Relaxed structures from a DFT study of the fcc Ir(111) / 7 atomic planes of Ti-terminated rock-salt TiN(111) / fcc Ir(111) junction

They can include metastable forms and reference structures, such as a clean host or a free molecule. Learned potentials proposed many of the starting structures, and made any amorphous part.

The stack (Ir160N39Ti52), relaxed in r2SCAN under constraints:
251
Lattice="10.8468 0 0 -5.4234 9.3936 0 0 0 43" pbc="T T F"
Ir 0 1.566 6.5
Ir 2.712 1.566 6.5
Ir 5.423 1.566 6.5
Ir 8.135 1.566 6.5
Ir -1.356 3.914 6.5
Ir 1.356 3.914 6.5
Ir 4.068 3.914 6.5
Ir 6.779 3.914 6.5
Ir -2.712 6.262 6.5
Ir 0 6.262 6.5
Ir 2.712 6.262 6.5
Ir 5.423 6.262 6.5
Ir -4.068 8.611 6.5
Ir -1.356 8.611 6.5
Ir 1.356 8.611 6.5
Ir 4.068 8.611 6.5
Ir 1.356 0.783 8.723
Ir 4.068 0.783 8.723
Ir 6.779 0.783 8.723
Ir 9.491 0.783 8.723
Ir 0 3.131 8.723
Ir 2.712 3.131 8.723
Ir 5.423 3.131 8.723
Ir 8.135 3.131 8.723
Ir -1.356 5.48 8.723
Ir 1.356 5.48 8.723
Ir 4.068 5.48 8.723
Ir 6.779 5.48 8.723
Ir -2.712 7.828 8.723
Ir 0 7.828 8.723
Ir 2.712 7.828 8.723
Ir 5.423 7.828 8.723
Ir 2.714 0.003 10.925
Ir 5.421 0.007 10.924
Ir 1.36 2.343 10.91
Ir 9.495 2.334 10.919
Ir 4.081 2.361 10.915
Ir 6.789 2.352 10.924
Ir -2.711 4.696 10.929
Ir -0.012 4.698 10.912
Ir 2.71 4.705 10.913
Ir 5.433 4.705 10.927
Ir -4.068 7.044 10.935
Ir 1.34 7.049 10.92
Ir 4.065 7.041 10.929
Ir -1.369 7.051 10.928
Ir 2.712 9.385 10.924
Ir 5.427 9.376 10.922
Ir 0.015 1.524 13.12
Ir 8.138 1.539 13.146
Ir 2.747 1.586 13.118
Ir 5.446 1.578 13.142
Ir -1.366 3.874 13.134
Ir 1.34 3.916 13.09
Ir 4.078 3.95 13.123
Ir -0.038 6.268 13.135
Ir 2.671 6.28 13.137
Ir 1.341 8.619 13.146
Ir 6.782 3.903 13.166
Ir -2.72 6.249 13.166
Ir 5.412 6.28 13.166
Ir -4.043 8.608 13.161
Ir -1.344 8.629 13.158
Ir 4.053 8.602 13.157
Ir 0.034 3.076 15.293
Ir 2.703 3.2 15.282
Ir 1.276 5.446 15.327
Ir 9.54 0.731 15.426
Ir 1.45 0.793 15.394
Ir 4.096 0.864 15.415
Ir 8.166 3.084 15.434
Ir 5.412 3.201 15.429
Ir -1.398 5.403 15.433
Ir 4.023 5.541 15.423
Ir -0.049 7.832 15.447
Ir 2.644 7.806 15.442
Ir 6.795 0.784 15.472
Ir 6.756 5.495 15.492
Ir -2.7 7.801 15.47
Ir 5.466 7.84 15.468
Ti 0.547 0.6 17.623
Ti 8.5 1.356 17.624
Ti 5.645 1.986 17.615
Ti 2.722 2.643 17.623
Ti -0.267 3.591 17.631
Ti 7.711 4.257 17.624
Ti 4.856 4.895 17.63
Ti 2.015 5.709 17.62
Ti -1.003 6.431 17.618
Ti -3.964 7.101 17.638
Ti 4 7.843 17.611
Ti 1.09 8.566 17.626
Ti -1.888 9.207 17.613
N 1.014 2.304 18.735
N 3.156 4.403 18.741
N 9.771 0.123 18.812
N 6.894 0.839 18.833
N 3.979 1.527 18.795
N 8.973 3.031 18.789
N 6.083 3.699 18.798
N 0.263 5.224 18.759
N -2.684 5.928 18.781
N 5.225 6.601 18.782
N 2.323 7.359 18.81
N -0.603 8.091 18.812
N -3.577 8.796 18.774
Ti 1.477 3.974 19.945
Ti 5.225 0.366 19.987
Ti 2.286 1.073 19.974
Ti -0.626 1.814 19.976
Ti 7.325 2.531 19.992
Ti 4.399 3.236 19.976
Ti -1.446 4.718 19.992
Ti 6.487 5.414 20.006
Ti 3.567 6.132 19.989
Ti 0.646 6.873 19.983
Ti -2.288 7.596 20.002
Ti 5.624 8.299 20.002
Ti 2.718 9.027 19.995
N 0.623 0.598 21.223
N 8.568 1.324 21.249
N 5.65 2.045 21.238
N 2.719 2.766 21.203
N -0.19 3.501 21.211
N 7.743 4.215 21.234
N 4.813 4.923 21.221
N 1.89 5.66 21.218
N -1.028 6.398 21.23
N -3.96 7.103 21.231
N 3.966 7.817 21.244
N -1.879 9.28 21.228
N 1.052 8.557 21.252
Ti 9.815 0.104 22.488
Ti 6.904 0.855 22.504
Ti 3.971 1.566 22.471
Ti 1.051 2.287 22.461
Ti 9.001 3.02 22.474
Ti 6.073 3.734 22.468
Ti 3.139 4.449 22.461
Ti 0.223 5.192 22.462
Ti -2.697 5.906 22.455
Ti 5.222 6.599 22.468
Ti 2.293 7.348 22.493
Ti -0.631 8.084 22.471
Ti -3.548 8.786 22.465
N 2.297 1.092 23.637
N 4.389 3.256 23.637
N 1.474 3.968 23.625
N 5.202 0.416 23.675
N -0.565 1.8 23.659
N 7.363 2.527 23.706
N -1.418 4.708 23.673
N 6.483 5.398 23.681
N 3.527 6.094 23.655
N 0.615 6.892 23.689
N -2.306 7.609 23.682
N 5.616 8.271 23.695
N 2.713 9.023 23.738
Ti 0.699 0.538 24.841
Ti 8.674 1.316 24.833
Ti 5.665 2.157 24.835
Ti 2.725 2.782 24.811
Ti -0.161 3.475 24.84
Ti 7.775 4.239 24.84
Ti 4.795 4.937 24.85
Ti 1.808 5.621 24.828
Ti -1.075 6.404 24.841
Ti -3.955 7.073 24.843
Ti 3.936 7.729 24.835
Ti 0.965 8.602 24.826
Ti -1.882 9.308 24.85
Ir 2.736 1.32 26.998
Ir -1.391 3.617 27.016
Ir 4.089 3.616 26.999
Ir 6.739 3.646 27.022
Ir 1.429 3.662 26.983
Ir 0.088 5.942 27.022
Ir -2.676 5.988 26.97
Ir 5.467 6.086 27.003
Ir -1.234 8.285 27.016
Ir -3.976 8.4 27.006
Ir 5.438 1.237 27.092
Ir 0.014 1.376 27.066
Ir 2.816 6.005 27.059
Ir 4.135 8.445 27.116
Ir 8.105 1.296 27.166
Ir 1.459 8.307 27.161
Ir 1.395 2.097 29.297
Ir 4.099 2.071 29.299
Ir 6.781 2.096 29.343
Ir 9.502 2.101 29.329
Ir 0.022 4.427 29.294
Ir 2.769 4.436 29.296
Ir 8.151 4.444 29.307
Ir 5.463 4.46 29.301
Ir -1.312 6.757 29.31
Ir 1.413 6.751 29.332
Ir 4.139 6.814 29.319
Ir 6.837 6.794 29.305
Ir -2.647 9.111 29.299
Ir 0.053 9.092 29.337
Ir 5.497 9.157 29.33
Ir 2.763 9.136 29.368
Ir 1.414 0.53 31.532
Ir 4.115 0.517 31.534
Ir 6.819 0.521 31.547
Ir 9.543 0.528 31.546
Ir 0.042 2.868 31.531
Ir 2.755 2.869 31.526
Ir 5.451 2.876 31.536
Ir 8.165 2.875 31.539
Ir -1.313 5.209 31.529
Ir 1.403 5.204 31.532
Ir 4.11 5.223 31.531
Ir 6.817 5.224 31.53
Ir 0.048 7.548 31.54
Ir -2.659 7.565 31.529
Ir 2.763 7.563 31.545
Ir 5.48 7.577 31.535
Ir 0.045 1.304 33.734
Ir 2.757 1.304 33.734
Ir 5.468 1.304 33.734
Ir 8.18 1.304 33.734
Ir -1.311 3.652 33.734
Ir 1.401 3.652 33.734
Ir 4.113 3.652 33.734
Ir 6.824 3.652 33.734
Ir -2.667 6.001 33.734
Ir 0.045 6.001 33.734
Ir 2.757 6.001 33.734
Ir 5.468 6.001 33.734
Ir -4.023 8.349 33.734
Ir -1.311 8.349 33.734
Ir 1.401 8.349 33.734
Ir 4.113 8.349 33.734
Ir 1.401 2.087 35.957
Ir 4.113 2.087 35.957
Ir 6.824 2.087 35.957
Ir 9.536 2.087 35.957
Ir 0.045 4.435 35.957
Ir 2.757 4.435 35.957
Ir 5.468 4.435 35.957
Ir 8.18 4.435 35.957
Ir -1.311 6.783 35.957
Ir 1.401 6.783 35.957
Ir 4.113 6.783 35.957
Ir 6.824 6.783 35.957
Ir -2.667 9.132 35.957
Ir 0.045 9.132 35.957
Ir 2.757 9.132 35.957
Ir 5.468 9.132 35.957

The stack (Ir160N39Ti52), relaxed in r2SCAN under constraints:
251
Lattice="10.8468 0 0 -5.4234 9.3936 0 0 0 43" pbc="T T F"
Ir 0 1.566 6.5
Ir 2.712 1.566 6.5
Ir 5.423 1.566 6.5
Ir 8.135 1.566 6.5
Ir -1.356 3.914 6.5
Ir 1.356 3.914 6.5
Ir 4.068 3.914 6.5
Ir 6.779 3.914 6.5
Ir -2.712 6.262 6.5
Ir 0 6.262 6.5
Ir 2.712 6.262 6.5
Ir 5.423 6.262 6.5
Ir -4.068 8.611 6.5
Ir -1.356 8.611 6.5
Ir 1.356 8.611 6.5
Ir 4.068 8.611 6.5
Ir 1.356 0.783 8.723
Ir 4.068 0.783 8.723
Ir 6.779 0.783 8.723
Ir 9.491 0.783 8.723
Ir 0 3.131 8.723
Ir 2.712 3.131 8.723
Ir 5.423 3.131 8.723
Ir 8.135 3.131 8.723
Ir -1.356 5.48 8.723
Ir 1.356 5.48 8.723
Ir 4.068 5.48 8.723
Ir 6.779 5.48 8.723
Ir -2.712 7.828 8.723
Ir 0 7.828 8.723
Ir 2.712 7.828 8.723
Ir 5.423 7.828 8.723
Ir 5.433 0.007 10.916
Ir 8.144 0.007 10.928
Ir 1.353 2.343 10.915
Ir -1.348 2.351 10.928
Ir 4.069 2.352 10.908
Ir 6.794 2.36 10.917
Ir -2.711 4.698 10.931
Ir -0.009 4.699 10.928
Ir 2.693 4.704 10.916
Ir 5.417 4.699 10.92
Ir -1.355 7.044 10.928
Ir 4.06 7.045 10.929
Ir 6.78 7.032 10.928
Ir 1.348 7.052 10.927
Ir -2.709 9.379 10.912
Ir 5.427 9.381 10.926
Ir 0.014 1.528 13.15
Ir 2.714 1.541 13.093
Ir 5.45 1.593 13.103
Ir 8.16 1.566 13.15
Ir 1.328 3.905 13.133
Ir 4.028 3.927 13.108
Ir 2.689 6.281 13.146
Ir -4.07 8.576 13.139
Ir -1.331 8.615 13.13
Ir -1.36 3.903 13.165
Ir 6.767 3.935 13.15
Ir -2.714 6.262 13.165
Ir 0.004 6.276 13.168
Ir 5.389 6.261 13.158
Ir 1.376 8.637 13.151
Ir 4.067 8.602 13.157
Ir 4.11 0.819 15.28
Ir 2.671 3.084 15.288
Ir 5.371 3.178 15.325
Ir 1.434 0.708 15.392
Ir 6.808 0.875 15.427
Ir -0.009 3.092 15.422
Ir 8.115 3.189 15.444
Ir 1.293 5.445 15.432
Ir 3.965 5.45 15.435
Ir 6.773 5.488 15.45
Ir -2.636 7.809 15.413
Ir 0.013 7.881 15.433
Ir 9.554 0.764 15.465
Ir -1.358 5.465 15.487
Ir 5.414 7.771 15.467
Ir 2.692 7.864 15.481
Ti 3.664 0.514 17.627
Ti 0.786 1.371 17.619
Ti 8.787 2.003 17.607
Ti 5.946 2.669 17.627
Ti 2.979 3.568 17.634
Ti 0.004 4.263 17.638
Ti 7.961 4.896 17.646
Ti 5.068 5.644 17.617
Ti 2.127 6.396 17.613
Ti -0.874 7.055 17.631
Ti -3.818 7.798 17.613
Ti 4.168 8.535 17.619
Ti 1.249 9.19 17.618
N 5.395 1.02 18.743
N 2.503 1.819 18.733
N 8.332 0.329 18.776
N -0.433 2.544 18.808
N 7.529 3.221 18.813
N 4.652 3.942 18.763
N 1.693 4.694 18.788
N -1.25 5.394 18.839
N 6.703 6.123 18.817
N 3.794 6.846 18.778
N 0.831 7.532 18.795
N -2.106 8.26 18.8
N -5.015 9.045 18.773
Ti 2.08 0.113 19.973
Ti 10.007 0.829 19.995
Ti 7.091 1.524 19.985
Ti 4.183 2.265 19.956
Ti 1.265 3.004 19.97
Ti -1.675 3.706 19.991
Ti 6.269 4.429 19.996
Ti 3.366 5.171 19.988
Ti 0.432 5.871 19.989
Ti -2.499 6.605 19.995
Ti 5.44 7.332 20.008
Ti 2.514 8.041 20.002
Ti -0.421 8.755 19.984
N 3.754 0.576 21.212
N 0.838 1.308 21.216
N 8.755 2.026 21.233
N 5.837 2.744 21.227
N 2.933 3.472 21.212
N 0.011 4.191 21.231
N 5.023 5.645 21.244
N 2.106 6.361 21.231
N -0.824 7.074 21.239
N -3.744 7.808 21.241
N 4.183 8.538 21.23
N 1.252 9.247 21.227
N 7.928 4.913 21.253
Ti 5.411 1.054 22.45
Ti 8.347 0.349 22.46
Ti 2.507 1.78 22.465
Ti -0.409 2.512 22.476
Ti 7.496 3.216 22.485
Ti 4.583 3.96 22.478
Ti 1.687 4.681 22.477
Ti -1.24 5.382 22.484
Ti 6.687 6.113 22.511
Ti 3.768 6.866 22.473
Ti 0.848 7.565 22.453
Ti -2.07 8.277 22.47
Ti -4.986 9.016 22.48
N 10.034 0.844 23.647
N 1.255 2.988 23.629
N 2.109 0.108 23.655
N 7.064 1.549 23.682
N 4.134 2.27 23.651
N -1.657 3.675 23.659
N 6.223 4.446 23.724
N 3.333 5.177 23.674
N 0.443 5.854 23.661
N -2.48 6.546 23.712
N 5.473 7.362 23.706
N 2.531 8.078 23.682
N -0.409 8.749 23.675
Ti 3.788 0.587 24.843
Ti 0.88 1.325 24.835
Ti 5.766 2.733 24.829
Ti 2.86 3.503 24.838
Ti 0.001 4.143 24.845
Ti 7.932 4.783 24.84
Ti 4.94 5.725 24.828
Ti 2.069 6.413 24.838
Ti -0.788 7.044 24.832
Ti -3.621 7.842 24.837
Ti 4.22 8.586 24.846
Ti 1.249 9.252 24.82
Ti 8.756 1.968 24.851
Ir 2.431 0.644 27.016
Ir 7.919 0.633 26.994
Ir -0.277 0.668 27.017
Ir 5.245 0.674 26.984
Ir 1.149 3.003 26.99
Ir 3.908 2.969 27.038
Ir -1.552 3.092 27.036
Ir 2.526 5.304 27.037
Ir -0.224 5.419 27.024
Ir 3.801 7.625 27.04
Ir 1.111 7.716 26.971
Ir -1.617 7.773 27.025
Ir 6.645 3.027 27.062
Ir -4.37 7.688 27.138
Ir 5.237 5.316 27.185
Ir -2.944 5.44 27.158
Ir 3.836 1.439 29.299
Ir 6.584 1.445 29.298
Ir 1.118 1.453 29.313
Ir 9.278 1.465 29.304
Ir -0.202 3.803 29.317
Ir 2.494 3.765 29.316
Ir 5.222 3.757 29.344
Ir 7.949 3.819 29.336
Ir 1.138 6.127 29.295
Ir 3.835 6.103 29.335
Ir -1.565 6.176 29.329
Ir -2.97 8.511 29.32
Ir -0.23 8.506 29.293
Ir 2.481 8.476 29.295
Ir 5.161 8.5 29.33
Ir 6.547 6.152 29.371
Ir -0.223 2.235 31.535
Ir 2.492 2.218 31.536
Ir 5.206 2.213 31.537
Ir 7.916 2.234 31.534
Ir -1.563 4.591 31.543
Ir 1.144 4.579 31.535
Ir 3.851 4.562 31.543
Ir 6.564 4.575 31.549
Ir -2.932 6.935 31.546
Ir -0.211 6.934 31.53
Ir 2.49 6.924 31.532
Ir 5.192 6.928 31.548
Ir -4.303 9.278 31.539
Ir -1.578 9.271 31.529
Ir 1.134 9.274 31.524
Ir 3.832 9.28 31.534
Ir -0.221 0.664 33.736
Ir 2.491 0.664 33.736
Ir 5.203 0.664 33.736
Ir 7.914 0.664 33.736
Ir -1.577 3.012 33.736
Ir 1.135 3.012 33.736
Ir 3.847 3.012 33.736
Ir 6.559 3.012 33.736
Ir -2.932 5.36 33.736
Ir -0.221 5.36 33.736
Ir 2.491 5.36 33.736
Ir 5.203 5.36 33.736
Ir -4.288 7.709 33.736
Ir -1.577 7.709 33.736
Ir 1.135 7.709 33.736
Ir 3.847 7.709 33.736
Ir 1.135 1.446 35.959
Ir 3.847 1.446 35.959
Ir 6.559 1.446 35.959
Ir 9.27 1.446 35.959
Ir -0.221 3.795 35.959
Ir 2.491 3.795 35.959
Ir 5.203 3.795 35.959
Ir 7.914 3.795 35.959
Ir -1.577 6.143 35.959
Ir 1.135 6.143 35.959
Ir 3.847 6.143 35.959
Ir 6.559 6.143 35.959
Ir -2.932 8.492 35.959
Ir -0.221 8.492 35.959
Ir 2.491 8.492 35.959
Ir 5.203 8.492 35.959

The stack (Ir160N39Ti52), relaxed in r2SCAN under constraints:
251
Lattice="10.8468 0 0 -5.4234 9.3936 0 0 0 43" pbc="T T F"
Ir 0 1.566 6.5
Ir 2.712 1.566 6.5
Ir 5.423 1.566 6.5
Ir 8.135 1.566 6.5
Ir -1.356 3.914 6.5
Ir 1.356 3.914 6.5
Ir 4.068 3.914 6.5
Ir 6.779 3.914 6.5
Ir -2.712 6.262 6.5
Ir 0 6.262 6.5
Ir 2.712 6.262 6.5
Ir 5.423 6.262 6.5
Ir -4.068 8.611 6.5
Ir -1.356 8.611 6.5
Ir 1.356 8.611 6.5
Ir 4.068 8.611 6.5
Ir 1.356 0.783 8.723
Ir 4.068 0.783 8.723
Ir 6.779 0.783 8.723
Ir 9.491 0.783 8.723
Ir 0 3.131 8.723
Ir 2.712 3.131 8.723
Ir 5.423 3.131 8.723
Ir 8.135 3.131 8.723
Ir -1.356 5.48 8.723
Ir 1.356 5.48 8.723
Ir 4.068 5.48 8.723
Ir 6.779 5.48 8.723
Ir -2.712 7.828 8.723
Ir 0 7.828 8.723
Ir 2.712 7.828 8.723
Ir 5.423 7.828 8.723
Ir 5.43 0.006 10.921
Ir 8.139 0.008 10.923
Ir 1.358 2.337 10.918
Ir 4.07 2.348 10.91
Ir -1.346 2.353 10.927
Ir 6.793 2.362 10.915
Ir -2.708 4.701 10.931
Ir -0.004 4.697 10.931
Ir 2.694 4.701 10.914
Ir 5.416 4.702 10.917
Ir -1.355 7.042 10.933
Ir 4.056 7.047 10.922
Ir 6.779 7.036 10.929
Ir 1.345 7.051 10.927
Ir -2.707 9.375 10.917
Ir 5.427 9.383 10.923
Ir 0.008 1.532 13.146
Ir 2.725 1.523 13.109
Ir 5.456 1.594 13.109
Ir 8.159 1.576 13.142
Ir 1.331 3.882 13.137
Ir 4.03 3.924 13.101
Ir 6.771 3.95 13.136
Ir 2.683 6.276 13.141
Ir 5.386 6.273 13.147
Ir -4.073 8.589 13.148
Ir -1.322 8.606 13.148
Ir 1.375 8.633 13.15
Ir 4.062 8.612 13.147
Ir -1.364 3.905 13.168
Ir -2.715 6.274 13.168
Ir 0.003 6.255 13.167
Ir 4.154 0.799 15.339
Ir 2.698 3.064 15.3
Ir 5.38 3.201 15.305
Ir 1.42 0.719 15.396
Ir 6.809 0.873 15.396
Ir -0.01 3.09 15.435
Ir 8.096 3.2 15.44
Ir 1.313 5.403 15.44
Ir 3.973 5.454 15.372
Ir 6.753 5.524 15.438
Ir 0.032 7.818 15.448
Ir 9.531 0.775 15.462
Ir -1.363 5.481 15.51
Ir -2.641 7.832 15.452
Ir 5.383 7.795 15.454
Ir 2.683 7.863 15.456
Ti 3.466 0.616 17.627
Ti 0.575 1.407 17.619
Ti 8.579 2.031 17.608
Ti 5.706 2.687 17.624
Ti 2.753 3.619 17.635
Ti -0.184 4.289 17.639
Ti 7.785 4.935 17.637
Ti 4.932 5.722 17.613
Ti 1.938 6.439 17.607
Ti -1.049 7.117 17.637
Ti -3.951 7.87 17.605
Ti 4 8.582 17.625
Ti 1.052 9.209 17.611
N 3.977 2.316 18.726
N 1.847 0.154 18.801
N 9.825 0.867 18.824
N 6.926 1.543 18.798
N 1.087 3.069 18.769
N -1.827 3.737 18.791
N 6.097 4.432 18.754
N 3.196 5.248 18.786
N 0.25 5.957 18.785
N -2.701 6.637 18.785
N 5.246 7.379 18.813
N 2.329 8.103 18.816
N -0.644 8.822 18.764
Ti 8.16 0.388 19.984
Ti 5.225 1.095 19.968
Ti 2.309 1.846 19.972
Ti -0.59 2.563 19.998
Ti 7.348 3.263 19.991
Ti 4.429 3.994 19.957
Ti 1.494 4.74 19.996
Ti -1.425 5.444 20.01
Ti 6.502 6.158 19.986
Ti 3.578 6.892 19.976
Ti 0.644 7.617 19.995
Ti -2.29 8.329 19.994
Ti -5.198 9.06 19.987
N 3.559 0.624 21.221
N 0.65 1.351 21.243
N 8.582 2.077 21.245
N 5.653 2.791 21.212
N 2.74 3.518 21.218
N -0.168 4.243 21.242
N 7.752 4.955 21.226
N 4.828 5.68 21.213
N 1.911 6.419 21.228
N -1.015 7.131 21.23
N -3.941 7.844 21.229
N 3.987 8.583 21.239
N 1.063 9.307 21.231
Ti 1.896 0.131 22.467
Ti 9.811 0.88 22.496
Ti 6.888 1.602 22.466
Ti 3.982 2.302 22.457
Ti 1.075 3.024 22.493
Ti -1.837 3.772 22.491
Ti 6.077 4.48 22.466
Ti 3.164 5.199 22.465
Ti 0.259 5.935 22.471
Ti -2.673 6.645 22.469
Ti 5.241 7.372 22.475
Ti 2.318 8.104 22.469
Ti -0.604 8.817 22.453
N 4.412 3.998 23.633
N 6.489 6.163 23.633
N 3.577 6.887 23.638
N 8.139 0.428 23.695
N 5.218 1.121 23.674
N 2.297 1.793 23.697
N -0.597 2.561 23.739
N 7.306 3.324 23.658
N 1.546 4.717 23.666
N -1.392 5.446 23.697
N 0.676 7.624 23.679
N -2.274 8.307 23.676
N 5.626 9.015 23.663
Ti 3.572 0.581 24.836
Ti 0.608 1.253 24.831
Ti 8.511 2.156 24.833
Ti 5.657 2.816 24.845
Ti 2.818 3.449 24.832
Ti -0.082 4.272 24.829
Ti 7.758 5.057 24.835
Ti 4.827 5.68 24.812
Ti 1.935 6.399 24.849
Ti -0.977 7.154 24.842
Ti -3.964 7.832 24.846
Ti 3.898 8.549 24.839
Ti 1.036 9.321 24.839
Ir 6.284 1.687 27.006
Ir 3.535 1.806 27.018
Ir 4.831 4.115 26.993
Ir -2.002 6.431 27.02
Ir 0.695 6.396 27.014
Ir 3.527 6.441 26.996
Ir 6.2 6.401 26.992
Ir 2.171 8.715 27.012
Ir -0.574 8.788 26.967
Ir -3.273 8.874 27.014
Ir 8.985 1.674 27.135
Ir 7.532 4.025 27.067
Ir 2.102 4.146 27.079
Ir 4.929 8.776 27.071
Ir 0.81 1.811 27.156
Ir -0.646 4.059 27.153
Ir 6.211 0.148 29.305
Ir 8.93 0.132 29.332
Ir 0.814 0.196 29.329
Ir 3.517 0.187 29.307
Ir 2.169 2.548 29.338
Ir 4.876 2.505 29.299
Ir 7.576 2.479 29.324
Ir -1.964 4.874 29.333
Ir 0.746 4.879 29.331
Ir 3.489 4.882 29.297
Ir 6.2 4.854 29.296
Ir -3.279 7.241 29.297
Ir -0.594 7.227 29.308
Ir 2.115 7.206 29.298
Ir 4.866 7.214 29.298
Ir -0.57 2.515 29.368
Ir 7.57 0.937 31.537
Ir 10.282 0.947 31.546
Ir 2.155 0.965 31.539
Ir 4.863 0.956 31.529
Ir 0.79 3.308 31.546
Ir 3.512 3.312 31.534
Ir 6.214 3.3 31.532
Ir 8.915 3.301 31.545
Ir 2.138 5.648 31.532
Ir 4.854 5.65 31.526
Ir -0.586 5.657 31.538
Ir 7.551 5.656 31.532
Ir -1.931 8.006 31.53
Ir 0.784 7.992 31.529
Ir 3.501 7.983 31.532
Ir 6.21 8.003 31.532
Ir 0.787 1.736 33.734
Ir 3.499 1.736 33.734
Ir 6.21 1.736 33.734
Ir 8.922 1.736 33.734
Ir -0.569 4.085 33.734
Ir 2.143 4.085 33.734
Ir 4.854 4.085 33.734
Ir 7.566 4.085 33.734
Ir -1.925 6.433 33.734
Ir 0.787 6.433 33.734
Ir 3.499 6.433 33.734
Ir 6.21 6.433 33.734
Ir -3.281 8.781 33.734
Ir -0.569 8.781 33.734
Ir 2.143 8.781 33.734
Ir 4.854 8.781 33.734
Ir 0.787 0.171 35.957
Ir 3.499 0.171 35.957
Ir 6.21 0.171 35.957
Ir 8.922 0.171 35.957
Ir -0.569 2.519 35.957
Ir 2.143 2.519 35.957
Ir 4.854 2.519 35.957
Ir 7.566 2.519 35.957
Ir -1.925 4.867 35.957
Ir 0.787 4.867 35.957
Ir 3.499 4.867 35.957
Ir 6.21 4.867 35.957
Ir -3.281 7.216 35.957
Ir -0.569 7.216 35.957
Ir 2.143 7.216 35.957
Ir 4.854 7.216 35.957
